Relaxed structures: F-43m GaN(110) on P213 RuSi(110)

2 cells of GaN(110) on 1 of RuSi(110), with [001] along [001]; the film is strained by +4.5% and +4.5% in the plane and −1.9% along its normal. The learned potential PET-MAD placed the film on the substrate, for up to three pairs of terminations. DFT then relaxed up to 6 Å on each side of the interface, with the rest of the substrate held and the rest of the film rigid, and the same atoms of each slab alone.

The strained slab of F-43m GaN(110) alone (24 Ga and 24 N atoms), relaxed in r2SCAN+rVV10:
48
Lattice="4.7012 0 0 0 6.6485 0 0 0 30.24" pbc="T T F"
N 1.238 1.725 6.607
N 1.238 5.049 6.607
Ga 2.082 0.063 6.804
Ga 2.082 3.387 6.804
N 3.546 0.063 8.091
Ga 4.651 1.725 8.06
N 3.546 3.387 8.091
Ga 4.651 5.05 8.06
Ga 2.313 0.064 9.69
N 1.168 1.726 9.672
Ga 2.313 3.388 9.69
N 1.168 5.05 9.672
N 3.528 0.065 11.226
Ga 4.672 1.727 11.22
N 3.528 3.389 11.225
Ga 4.672 5.051 11.22
Ga 2.318 0.065 12.78
N 1.173 1.727 12.779
Ga 2.318 3.389 12.78
N 1.173 5.052 12.779
N 3.523 0.065 14.339
Ga 4.668 1.727 14.339
N 3.523 3.389 14.339
Ga 4.668 5.051 14.339
Ga 2.318 0.065 15.898
N 1.173 1.727 15.898
Ga 2.318 3.389 15.898
N 1.173 5.052 15.898
N 3.523 0.065 17.457
Ga 4.668 1.727 17.458
N 3.523 3.389 17.457
Ga 4.668 5.051 17.458
Ga 2.318 0.065 19.017
N 1.173 1.727 19.017
Ga 2.318 3.389 19.017
N 1.173 5.052 19.017
Ga 4.659 1.728 20.547
Ga 4.659 5.052 20.547
N 3.512 0.065 20.574
N 3.512 3.389 20.574
Ga 2.296 0.066 22.186
N 1.19 1.728 22.152
Ga 2.296 3.39 22.186
N 1.19 5.052 22.152
Ga 4.432 1.728 23.435
Ga 4.432 5.052 23.435
N 3.592 0.065 23.634
N 3.592 3.389 23.634
